Relaxed surfaces of CaPt2Al2 (P4/nmm)

Miller indices refer to the conventional cell with roughly a = 4.2 Å, c = 10.5 Å. A slab's termination, or an adsorbate's site, needn't be the most stable one. Unless it was free, the lattice is the bulk crystal's, which may come from another functional.

A (001) slab (4 Al, 2 Ca and 4 Pt atoms), relaxed in r2SCAN with the first 6 atoms held:
10
Lattice="4.1579 0 0 0 4.1579 0 0 0 24.4255" pbc="T T F"
Al 1.039 1.039 6.35
Pt 3.118 1.039 7.687
Pt 1.039 3.118 7.687
Al 3.118 3.118 9.05
Ca 1.039 1.039 10.329
Pt 3.118 3.118 11.552
Al 3.118 1.039 12.997
Al 1.039 3.118 12.997
Pt 1.039 1.039 14.405
Ca 3.118 3.118 15.469

A (001) slab with H added as an adsorbate (8 Al, 4 Ca, 1 H and 8 Pt atoms), relaxed in r2SCAN with the first 12 atoms held:
21
Lattice="4.1579 4.1579 0 -4.1579 4.1579 0 0 0 24.4255" pbc="T T F"
Al 1.039 1.039 6.35
Al 1.039 5.197 6.35
Pt -1.039 1.039 7.687
Pt -3.118 3.118 7.687
Pt 1.039 3.118 7.687
Pt -1.039 5.197 7.687
Al -1.039 3.118 9.05
Al 3.118 3.118 9.05
Ca 1.039 1.039 10.329
Ca 1.039 5.197 10.329
Pt -1.039 3.118 11.552
Pt 3.118 3.118 11.552
Al -0.998 1.039 13
Al 1.039 3.073 13.002
Al -3.119 3.16 13
Al -1.085 5.197 13.002
Pt 1.037 5.195 14.365
Pt 1.038 1.038 14.566
Ca -1.041 3.117 15.499
Ca 3.123 3.123 15.5
H 0.985 0.985 16.263

A (001) slab with H added as an adsorbate (8 Al, 4 Ca, 1 H and 8 Pt atoms), relaxed in r2SCAN with the first 12 atoms held:
21
Lattice="4.1579 4.1579 0 -4.1579 4.1579 0 0 0 24.4255" pbc="T T F"
Ca -1.039 3.118 6.457
Ca 3.118 3.118 6.457
Pt 1.039 1.039 7.521
Pt 1.039 5.197 7.521
Al -1.039 1.039 8.928
Al -3.118 3.118 8.928
Al 1.039 3.118 8.928
Al -1.039 5.197 8.928
Pt -1.039 3.118 10.374
Pt 3.118 3.118 10.374
Ca 1.039 1.039 11.596
Ca 1.039 5.197 11.596
Al -1.039 3.118 12.879
Al 3.118 3.118 12.879
Pt 1.039 3.121 14.246
Pt -1.036 5.197 14.246
Pt 3.115 5.197 14.246
Pt 1.039 7.273 14.246
Al 1.039 5.197 15.596
Al 1.039 1.039 15.657
H 1.039 1.039 17.243

A (001) slab with CO added as an adsorbate (8 Al, 1 C, 4 Ca, 1 O and 8 Pt atoms), relaxed in r2SCAN with the first 12 atoms held:
22
Lattice="4.1579 4.1579 0 -4.1579 4.1579 0 0 0 24.4255" pbc="T T F"
Al 1.039 1.039 6.35
Al 1.039 5.197 6.35
Pt -1.039 1.039 7.687
Pt -3.118 3.118 7.687
Pt 1.039 3.118 7.687
Pt -1.039 5.197 7.687
Al -1.039 3.118 9.05
Al 3.118 3.118 9.05
Ca 1.039 1.039 10.329
Ca 1.039 5.197 10.329
Pt -1.039 3.118 11.552
Pt 3.118 3.118 11.552
Al -0.984 1.039 12.985
Al 1.04 3.063 12.985
Al -3.112 3.158 13.002
Al -1.079 5.191 13.002
Pt 1.064 5.172 14.324
Pt -3.08 5.159 14.608
Ca -1.015 7.251 15.488
Ca -0.987 3.06 15.596
C -2.793 4.857 16.47
O -2.203 4.253 17.348

A (001) slab with CO added as an adsorbate (8 Al, 1 C, 4 Ca, 1 O and 8 Pt atoms), relaxed in r2SCAN with the first 12 atoms held:
22
Lattice="4.1579 4.1579 0 -4.1579 4.1579 0 0 0 24.4255" pbc="T T F"
Al 1.039 1.039 6.35
Al 1.039 5.197 6.35
Pt -1.039 1.039 7.687
Pt -3.118 3.118 7.687
Pt 1.039 3.118 7.687
Pt -1.039 5.197 7.687
Al -1.039 3.118 9.05
Al 3.118 3.118 9.05
Ca 1.039 1.039 10.329
Ca 1.039 5.197 10.329
Pt -1.039 3.118 11.552
Pt 3.118 3.118 11.552
Al -1.015 1.039 12.97
Al -3.112 3.146 13.006
Al 1.046 3.091 13.006
Al -1.052 5.197 13.014
Pt 1.091 5.197 14.36
Pt -3.108 5.197 14.519
Ca -0.948 3.217 15.632
Ca -0.948 7.178 15.632
C -2.781 5.197 16.423
O -1.766 5.197 17.138

A (001) slab with CO added as an adsorbate (8 Al, 1 C, 4 Ca, 1 O and 8 Pt atoms), relaxed in r2SCAN with the first 12 atoms held:
22
Lattice="4.1579 4.1579 0 -4.1579 4.1579 0 0 0 24.4255" pbc="T T F"
Al 1.039 1.039 6.35
Al 1.039 5.197 6.35
Pt -1.039 1.039 7.687
Pt -3.118 3.118 7.687
Pt 1.039 3.118 7.687
Pt -1.039 5.197 7.687
Al -1.039 3.118 9.05
Al 3.118 3.118 9.05
Ca 1.039 1.039 10.329
Ca 1.039 5.197 10.329
Pt -1.039 3.118 11.552
Pt 3.118 3.118 11.552
Al -0.977 1.04 12.992
Al 1.039 3.057 12.993
Al -3.118 3.181 12.992
Al -1.101 5.198 12.992
Pt 1.039 5.199 14.316
Pt 1.039 1.042 14.676
Ca -1.043 3.123 15.48
Ca 3.122 3.123 15.48
C 1.039 1.088 16.57
O 1.039 1.149 17.757
